Relaxed crystal structures

MnGe (P4/mmm), relaxed in r2SCAN:
{"group": "P4/mmm", "cell": {"a": 2.889, "c": 3.667}, "sites": [["Mn", "1a", 0, 0, 0], ["Ge", "1d", 0.5, 0.5, 0.5]]}

MnZn (P4/mmm), no spin, relaxed in r2SCAN:
{"group": "P4/mmm", "cell": {"a": 2.434, "c": 4.01}, "sites": [["Mn", "1a", 0, 0, 0], ["Zn", "1d", 0.5, 0.5, 0.5]]}
